Relaxed structures from a DFT study of these cases:
- a layer of atomic H on the Mo(110) surface; 14.3 H atoms/nm²
- subsurface interstitial H under the Mo(110) surface
- inward diffusion of H at the Mo(110) surface
- outward diffusion of H at the Mo(110) surface
- the transition state for diffusion of H into the Mo(110) surface

They can include metastable forms, forms that only their symmetry keeps from distorting, and reference structures, such as a clean host or a free molecule. Many lattices were held, and may come from another functional. Learned potentials proposed many of the starting structures, and made any amorphous part.

A slab (8 H and 48 Mo atoms), relaxed in rev-vdW-DF2 with the first 16 atoms held:
56
Lattice="7.7127 0 0 -2.5709 7.2716 0 0 0 24.6" pbc="T T F"
Mo 0 0 5.5
Mo 2.571 0.909 5.5
Mo 5.142 1.818 5.5
Mo 0 2.727 5.5
Mo 2.571 3.636 5.5
Mo 5.142 4.545 5.5
Mo 0 5.454 5.5
Mo 2.571 6.363 5.5
Mo 3.856 0 7.727
Mo 6.427 0.909 7.727
Mo 1.286 1.818 7.727
Mo 3.856 2.727 7.727
Mo -1.286 3.636 7.727
Mo 1.286 4.545 7.727
Mo 3.856 5.454 7.727
Mo -1.286 6.363 7.727
Mo 0 0.001 9.956
Mo 2.571 0.91 9.956
Mo 5.142 1.819 9.956
Mo 0 2.728 9.956
Mo 2.571 3.637 9.956
Mo 5.142 4.546 9.956
Mo 0 5.455 9.956
Mo 2.571 6.364 9.956
Mo 6.424 0.908 12.182
Mo 1.283 1.817 12.182
Mo 3.853 2.726 12.182
Mo 6.424 3.635 12.182
Mo 1.283 4.544 12.182
Mo 3.853 5.453 12.182
Mo -1.288 6.362 12.182
Mo 1.283 7.271 12.182
Mo 0.003 0.009 14.416
Mo 2.574 0.918 14.416
Mo 5.145 1.827 14.416
Mo 0.003 2.736 14.416
Mo 2.574 3.645 14.416
Mo 5.145 4.553 14.416
Mo 0.003 5.463 14.416
Mo 2.574 6.371 14.416
Mo 3.882 0.046 16.603
Mo 6.454 0.954 16.603
Mo 1.311 1.864 16.603
Mo 3.883 2.772 16.603
Mo -1.26 3.682 16.603
Mo 1.312 4.59 16.603
Mo 3.882 5.499 16.603
Mo -1.259 6.408 16.603
H 2.218 0.417 17.696
H 4.789 1.327 17.696
H -0.353 2.235 17.696
H 2.218 3.144 17.696
H 4.789 4.053 17.696
H -0.353 4.962 17.696
H 2.218 5.871 17.696
H 4.789 6.78 17.696

A slab (8 H and 48 Mo atoms), relaxed in rev-vdW-DF2 with the first 16 atoms held:
56
Lattice="7.7127 0 0 -2.5709 7.2716 0 0 0 24.6" pbc="T T F"
Mo 0 0 5.5
Mo 2.571 0.909 5.5
Mo 5.142 1.818 5.5
Mo 0 2.727 5.5
Mo 2.571 3.636 5.5
Mo 5.142 4.545 5.5
Mo 0 5.454 5.5
Mo 2.571 6.363 5.5
Mo 3.856 0 7.727
Mo 6.427 0.909 7.727
Mo 1.286 1.818 7.727
Mo 3.856 2.727 7.727
Mo -1.286 3.636 7.727
Mo 1.286 4.545 7.727
Mo 3.856 5.454 7.727
Mo -1.286 6.363 7.727
Mo 0 0.002 9.961
Mo 2.57 0.907 9.96
Mo 5.143 1.818 9.955
Mo 0 2.729 9.952
Mo 2.572 3.632 9.962
Mo 5.141 4.548 9.962
Mo 0 5.452 9.952
Mo 2.57 6.362 9.954
Mo 6.428 0.914 12.186
Mo 1.285 1.816 12.188
Mo 3.854 2.724 12.187
Mo -1.281 3.638 12.185
Mo 1.281 4.543 12.185
Mo 3.859 5.456 12.187
Mo -1.285 6.364 12.188
Mo 1.284 7.266 12.186
Mo 2.561 0.924 14.425
Mo 5.141 1.815 14.413
Mo 0.001 2.721 14.436
Mo 2.574 3.642 14.413
Mo 5.138 4.539 14.414
Mo -0.001 5.46 14.436
Mo 2.572 6.365 14.413
Mo -2.562 7.257 14.425
Mo 1.286 1.803 16.591
Mo 3.88 2.712 16.559
Mo 3.834 5.468 16.558
Mo -1.285 6.377 16.59
Mo 6.367 0.972 16.65
Mo -1.241 3.655 16.654
Mo 1.241 4.525 16.654
Mo 1.346 7.206 16.651
H 2.266 3.134 17.633
H 5.448 5.048 17.634
H 2.347 0.347 17.673
H 0.223 0.563 17.674
H 5.615 2.457 17.797
H 2.085 5.727 17.802
H 5.144 0.452 17.989
H 0.001 4.089 18.003

A slab (8 H and 48 Mo atoms), relaxed in rev-vdW-DF2 with the first 16 atoms held:
56
Lattice="7.7127 0 0 -2.5709 7.2716 0 0 0 24.6" pbc="T T F"
Mo 0 0 5.5
Mo 2.571 0.909 5.5
Mo 5.142 1.818 5.5
Mo 0 2.727 5.5
Mo 2.571 3.636 5.5
Mo 5.142 4.545 5.5
Mo 0 5.454 5.5
Mo 2.571 6.363 5.5
Mo 3.856 0 7.727
Mo 6.427 0.909 7.727
Mo 1.286 1.818 7.727
Mo 3.856 2.727 7.727
Mo -1.286 3.636 7.727
Mo 1.286 4.545 7.727
Mo 3.856 5.454 7.727
Mo -1.286 6.363 7.727
Mo 2.567 0.911 9.954
Mo 5.143 1.818 9.956
Mo 0 2.729 9.958
Mo 2.569 3.635 9.961
Mo 5.142 4.545 9.957
Mo -0.001 5.454 9.959
Mo 2.572 6.361 9.96
Mo -2.57 7.271 9.96
Mo 3.852 0.005 12.18
Mo 6.431 0.919 12.183
Mo 1.288 1.817 12.192
Mo 3.861 2.727 12.183
Mo -1.28 3.639 12.189
Mo 1.285 4.547 12.193
Mo 3.859 5.455 12.188
Mo -1.285 6.366 12.19
Mo 2.567 0.897 14.434
Mo 5.142 1.825 14.421
Mo 0.001 2.72 14.435
Mo 2.584 3.596 14.414
Mo 5.141 4.544 14.426
Mo -0.009 5.444 14.444
Mo 2.567 6.427 14.38
Mo -2.571 7.271 14.439
H 2.468 5.074 15.598
Mo 6.406 0.882 16.59
Mo 1.269 1.754 16.628
Mo 3.84 2.68 16.619
Mo 6.368 3.562 16.621
Mo 3.846 0.003 16.651
Mo 1.161 4.475 16.709
Mo 3.922 5.379 16.678
Mo -1.278 6.309 16.659
H 0.355 0.497 17.713
H 2.955 1.409 17.748
H 2.909 4.132 17.725
H 2.954 6.843 17.695
H 0.275 3.187 17.763
H 5.497 5.077 17.797
H 0.386 6 17.788

A slab (8 H and 48 Mo atoms), relaxed in rev-vdW-DF2 with the first 16 atoms held:
56
Lattice="7.7127 0 0 -2.5709 7.2716 0 0 0 24.6" pbc="T T F"
Mo 0 0 5.5
Mo 2.571 0.909 5.5
Mo 5.142 1.818 5.5
Mo 0 2.727 5.5
Mo 2.571 3.636 5.5
Mo 5.142 4.545 5.5
Mo 0 5.454 5.5
Mo 2.571 6.363 5.5
Mo 3.856 0 7.727
Mo 6.427 0.909 7.727
Mo 1.286 1.818 7.727
Mo 3.856 2.727 7.727
Mo -1.286 3.636 7.727
Mo 1.286 4.545 7.727
Mo 3.856 5.454 7.727
Mo -1.286 6.363 7.727
Mo 0.006 0.005 9.961
Mo 2.567 0.907 9.959
Mo 5.146 1.811 9.954
Mo -0.003 2.725 9.958
Mo 2.569 3.635 9.951
Mo 5.143 4.543 9.958
Mo -0.006 5.458 9.955
Mo 2.57 6.361 9.958
Mo 6.432 0.918 12.197
Mo 1.283 1.812 12.205
Mo 3.894 2.67 12.175
Mo 6.42 3.639 12.198
Mo 1.22 4.562 12.177
Mo 3.896 5.511 12.18
Mo -1.281 6.371 12.201
Mo 1.29 7.264 12.199
H 2.893 4.091 12.79
Mo 5.137 1.813 14.448
Mo -0.009 2.715 14.441
Mo 7.708 0.006 14.455
Mo 2.569 0.893 14.451
Mo 2.563 3.615 14.537
Mo 5.145 4.54 14.453
Mo -0.007 5.443 14.457
Mo 2.56 6.368 14.458
Mo 6.411 0.875 16.613
Mo 3.845 2.691 16.643
Mo 6.394 3.573 16.626
Mo -1.295 6.308 16.645
Mo 1.277 7.254 16.649
Mo 1.254 1.777 16.653
Mo 1.235 4.514 16.675
Mo 3.834 5.407 16.655
H 0.356 0.475 17.719
H 2.922 1.419 17.742
H 2.913 4.141 17.743
H 5.489 5.016 17.731
H 2.94 6.87 17.732
H 0.334 3.202 17.751
H 0.361 6.001 17.766

A slab (8 H and 48 Mo atoms), relaxed in rev-vdW-DF2 with the first 16 atoms held:
56
Lattice="7.7127 0 0 -2.5709 7.2716 0 0 0 24.6" pbc="T T F"
Mo 0 0 5.5
Mo 2.571 0.909 5.5
Mo 5.142 1.818 5.5
Mo 0 2.727 5.5
Mo 2.571 3.636 5.5
Mo 5.142 4.545 5.5
Mo 0 5.454 5.5
Mo 2.571 6.363 5.5
Mo 3.856 0 7.727
Mo 6.427 0.909 7.727
Mo 1.286 1.818 7.727
Mo 3.856 2.727 7.727
Mo -1.286 3.636 7.727
Mo 1.286 4.545 7.727
Mo 3.856 5.454 7.727
Mo -1.286 6.363 7.727
Mo 2.572 0.907 9.957
Mo 5.146 1.814 9.953
Mo -0.005 2.73 9.953
Mo 2.569 3.639 9.96
Mo 5.147 4.549 9.958
Mo -0.001 5.456 9.961
Mo 2.573 6.361 9.96
Mo 5.139 7.267 9.96
Mo 6.418 0.906 12.196
Mo 1.235 1.804 12.156
Mo 3.91 2.746 12.15
Mo -1.274 3.645 12.196
Mo 1.285 4.558 12.196
Mo 3.857 5.462 12.204
Mo -1.283 6.36 12.203
Mo 1.288 7.261 12.195
H 2.582 2.272 13.332
Mo -0.009 2.713 14.447
Mo 5.141 4.542 14.44
Mo 7.701 0.002 14.451
Mo 2.574 0.847 14.5
Mo 5.147 1.82 14.451
Mo 2.574 3.692 14.506
Mo -0.009 5.434 14.461
Mo 2.564 6.37 14.453
Mo 6.406 0.88 16.619
Mo 3.842 2.695 16.63
Mo 6.39 3.58 16.629
Mo 1.249 1.784 16.652
Mo 1.23 4.521 16.668
Mo 3.832 5.41 16.65
Mo -1.292 6.309 16.654
Mo 1.281 7.257 16.673
H 0.366 0.483 17.723
H 2.928 1.428 17.744
H 0.329 3.21 17.749
H 2.917 4.138 17.731
H 5.479 5.024 17.736
H 2.965 6.869 17.745
H 0.36 5.994 17.779

A slab (8 H and 48 Mo atoms), relaxed in rev-vdW-DF2 with the first 16 atoms held:
56
Lattice="7.7127 0 0 -2.5709 7.2716 0 0 0 24.6" pbc="T T F"
Mo 0 0 5.5
Mo 2.571 0.909 5.5
Mo 5.142 1.818 5.5
Mo 0 2.727 5.5
Mo 2.571 3.636 5.5
Mo 5.142 4.545 5.5
Mo 0 5.454 5.5
Mo 2.571 6.363 5.5
Mo 3.856 0 7.727
Mo 6.427 0.909 7.727
Mo 1.286 1.818 7.727
Mo 3.856 2.727 7.727
Mo -1.286 3.636 7.727
Mo 1.286 4.545 7.727
Mo 3.856 5.454 7.727
Mo -1.286 6.363 7.727
Mo 2.568 0.906 9.949
Mo 5.141 1.815 9.96
Mo -0.008 2.73 9.954
Mo 2.568 3.637 9.96
Mo 5.146 4.55 9.96
Mo -0.002 5.452 9.961
Mo 2.576 6.355 9.954
Mo 5.141 7.269 9.961
Mo 6.416 0.91 12.198
Mo 1.22 1.835 12.179
Mo 3.895 2.781 12.176
Mo -1.28 3.645 12.197
Mo 1.29 4.537 12.2
Mo 3.862 5.462 12.2
Mo -1.291 6.355 12.205
Mo 1.322 7.214 12.178
H 2.893 1.362 12.784
Mo -0.003 2.714 14.446
Mo 5.134 4.541 14.443
Mo 2.558 0.881 14.531
Mo 5.148 1.814 14.453
Mo 2.57 3.642 14.464
Mo -0.009 5.435 14.454
Mo 2.56 6.357 14.453
Mo 5.13 7.269 14.453
Mo 6.404 0.876 16.618
Mo 3.838 2.696 16.627
Mo 6.384 3.576 16.622
Mo 3.828 5.403 16.64
Mo 1.244 1.775 16.668
Mo 1.233 4.515 16.651
Mo -1.297 6.311 16.661
Mo 1.277 7.253 16.675
H 0.357 0.48 17.741
H 0.319 3.23 17.743
H 2.907 4.135 17.722
H 5.479 5.008 17.728
H 2.961 6.864 17.738
H 2.931 1.428 17.752
H 0.364 5.974 17.771

A slab (8 H and 48 Mo atoms), relaxed in rev-vdW-DF2 with the first 16 atoms held:
56
Lattice="7.7127 0 0 -2.5709 7.2716 0 0 0 24.6" pbc="T T F"
Mo 0 0 5.5
Mo 2.571 0.909 5.5
Mo 5.142 1.818 5.5
Mo 0 2.727 5.5
Mo 2.571 3.636 5.5
Mo 5.142 4.545 5.5
Mo 0 5.454 5.5
Mo 2.571 6.363 5.5
Mo 3.856 0 7.727
Mo 6.427 0.909 7.727
Mo 1.286 1.818 7.727
Mo 3.856 2.727 7.727
Mo -1.286 3.636 7.727
Mo 1.286 4.545 7.727
Mo 3.856 5.454 7.727
Mo -1.286 6.363 7.727
Mo 0.003 0.001 9.96
Mo 2.567 0.911 9.955
Mo 5.142 1.818 9.958
Mo -0.001 2.727 9.959
Mo 2.571 3.636 9.959
Mo 5.144 4.543 9.955
Mo 0.001 5.455 9.959
Mo 2.572 6.363 9.958
Mo 3.853 0.003 12.179
Mo 6.429 0.914 12.184
Mo 1.289 1.823 12.192
Mo 3.859 2.729 12.188
Mo -1.282 3.641 12.189
Mo 1.285 4.547 12.188
Mo 3.86 5.455 12.18
Mo -1.284 6.366 12.188
Mo 7.71 0.003 14.434
Mo 2.576 0.898 14.435
Mo 5.138 1.818 14.425
Mo 0.003 2.725 14.416
Mo 2.579 3.632 14.433
Mo 5.13 4.55 14.428
Mo -0.013 5.449 14.435
Mo 2.576 6.384 14.374
H 2.232 5.879 16.135
Mo 6.414 0.915 16.576
Mo 1.274 1.754 16.62
Mo 3.83 2.717 16.619
Mo 6.359 3.581 16.609
Mo 1.183 4.458 16.642
Mo 3.798 0.068 16.688
Mo 3.936 5.372 16.671
Mo -1.276 6.316 16.655
H 0.352 0.501 17.703
H 0.296 3.158 17.686
H 2.908 4.145 17.721
H 2.967 6.948 17.736
H 2.975 1.468 17.798
H 5.517 5.071 17.801
H 0.373 5.985 17.764

A slab (8 H and 48 Mo atoms), relaxed in rev-vdW-DF2 with the first 16 atoms held:
56
Lattice="7.7127 0 0 -2.5709 7.2716 0 0 0 24.6" pbc="T T F"
Mo 0 0 5.5
Mo 2.571 0.909 5.5
Mo 5.142 1.818 5.5
Mo 0 2.727 5.5
Mo 2.571 3.636 5.5
Mo 5.142 4.545 5.5
Mo 0 5.454 5.5
Mo 2.571 6.363 5.5
Mo 3.856 0 7.727
Mo 6.427 0.909 7.727
Mo 1.286 1.818 7.727
Mo 3.856 2.727 7.727
Mo -1.286 3.636 7.727
Mo 1.286 4.545 7.727
Mo 3.856 5.454 7.727
Mo -1.286 6.363 7.727
Mo 2.568 0.911 9.954
Mo 5.14 1.815 9.958
Mo -0.001 2.728 9.962
Mo 2.572 3.636 9.956
Mo 5.145 4.543 9.955
Mo 0.001 5.457 9.958
Mo 2.57 6.361 9.96
Mo 5.141 7.27 9.958
Mo 3.855 0 12.187
Mo 6.427 0.907 12.184
Mo 1.289 1.821 12.183
Mo 3.856 2.728 12.184
Mo -1.283 3.639 12.182
Mo 1.287 4.547 12.189
Mo 3.855 5.453 12.184
Mo -1.283 6.365 12.186
Mo 2.579 0.908 14.433
Mo 5.133 1.821 14.413
Mo -0.001 2.72 14.406
Mo 2.568 3.641 14.426
Mo 5.141 4.549 14.418
Mo -0.001 5.448 14.44
Mo 2.572 6.374 14.418
Mo -2.564 7.266 14.41
H 2.383 6.085 16.417
Mo 6.429 0.881 16.553
Mo 1.218 1.797 16.616
Mo 3.831 2.716 16.649
Mo 6.415 3.598 16.598
Mo 1.272 4.532 16.617
Mo 4.008 5.307 16.638
Mo 3.715 0.104 16.675
Mo -1.283 6.346 16.654
H 0.316 0.51 17.71
H 4.904 1.355 17.668
H 0.349 3.254 17.686
H 2.789 1.535 17.756
H 2.971 4.156 17.756
H 5.597 5.074 17.815
H 0.353 5.998 17.756

A slab (8 H and 48 Mo atoms), relaxed in rev-vdW-DF2 with the first 16 atoms held:
56
Lattice="7.7127 0 0 -2.5709 7.2716 0 0 0 24.6" pbc="T T F"
Mo 0 0 5.5
Mo 2.571 0.909 5.5
Mo 5.142 1.818 5.5
Mo 0 2.727 5.5
Mo 2.571 3.636 5.5
Mo 5.142 4.545 5.5
Mo 0 5.454 5.5
Mo 2.571 6.363 5.5
Mo 3.856 0 7.727
Mo 6.427 0.909 7.727
Mo 1.286 1.818 7.727
Mo 3.856 2.727 7.727
Mo -1.286 3.636 7.727
Mo 1.286 4.545 7.727
Mo 3.856 5.454 7.727
Mo -1.286 6.363 7.727
Mo 0 0.001 9.964
Mo 2.568 0.909 9.959
Mo 5.142 1.817 9.964
Mo -0.003 2.724 9.953
Mo 2.574 3.634 9.95
Mo 5.142 4.543 9.96
Mo -0.004 5.458 9.95
Mo 2.573 6.364 9.956
Mo 1.274 4.527 12.121
Mo 3.856 0.013 12.189
Mo 6.43 0.915 12.19
Mo 1.289 1.818 12.2
Mo 3.86 2.727 12.192
Mo -1.285 3.64 12.198
Mo 3.871 5.459 12.191
Mo -1.284 6.367 12.195
H 1.616 5.015 13.852
Mo 2.578 0.898 14.45
Mo 5.147 1.829 14.44
Mo -0.004 2.714 14.437
Mo 5.128 4.547 14.442
Mo 0.006 0.014 14.451
Mo 2.611 3.587 14.482
Mo -0.064 5.463 14.483
Mo 2.606 6.423 14.474
Mo 6.414 0.889 16.623
Mo 1.258 1.779 16.644
Mo 3.847 2.697 16.635
Mo 6.398 3.58 16.628
Mo 3.836 5.407 16.648
Mo 1.242 4.515 16.677
Mo -1.29 6.31 16.667
Mo 1.283 7.262 16.655
H 0.347 0.512 17.728
H 2.918 1.423 17.734
H 2.917 4.151 17.743
H 5.489 5.006 17.736
H 2.947 6.88 17.736
H 0.344 3.22 17.756
H 0.386 5.989 17.777

A slab (8 H and 48 Mo atoms), relaxed in rev-vdW-DF2 with the first 16 atoms held:
56
Lattice="7.7127 0 0 -2.5709 7.2716 0 0 0 24.6" pbc="T T F"
Mo 0 0 5.5
Mo 2.571 0.909 5.5
Mo 5.142 1.818 5.5
Mo 0 2.727 5.5
Mo 2.571 3.636 5.5
Mo 5.142 4.545 5.5
Mo 0 5.454 5.5
Mo 2.571 6.363 5.5
Mo 3.856 0 7.727
Mo 6.427 0.909 7.727
Mo 1.286 1.818 7.727
Mo 3.856 2.727 7.727
Mo -1.286 3.636 7.727
Mo 1.286 4.545 7.727
Mo 3.856 5.454 7.727
Mo -1.286 6.363 7.727
Mo 0 0.001 9.957
Mo 2.569 0.909 9.956
Mo 5.142 1.817 9.957
Mo 0 2.728 9.957
Mo 2.57 3.635 9.958
Mo 5.142 4.544 9.957
Mo 0 5.454 9.959
Mo 2.572 6.362 9.958
Mo 3.855 0 12.186
Mo 6.433 0.918 12.184
Mo 1.288 1.82 12.191
Mo 3.862 2.721 12.18
Mo -1.282 3.639 12.189
Mo 1.287 4.545 12.181
Mo 3.859 5.454 12.188
Mo -1.29 6.367 12.183
Mo 0.004 0.007 14.435
Mo 2.574 0.893 14.434
Mo 5.144 1.824 14.425
Mo -0.003 2.713 14.436
Mo 2.609 3.59 14.425
Mo 5.127 4.54 14.425
Mo -0.058 5.458 14.427
Mo 2.603 6.417 14.408
H 1.621 5.017 15.106
Mo 6.406 0.877 16.611
Mo 1.247 1.769 16.631
Mo 3.837 2.69 16.614
Mo 6.387 3.568 16.615
Mo 3.837 5.405 16.635
Mo -1.298 6.303 16.648
Mo 1.277 7.268 16.645
Mo 1.211 4.479 16.763
H 0.356 0.49 17.715
H 2.933 1.398 17.718
H 5.457 5.01 17.714
H 2.936 6.863 17.719
H 0.31 3.185 17.808
H 2.925 4.149 17.751
H 0.375 6.001 17.784
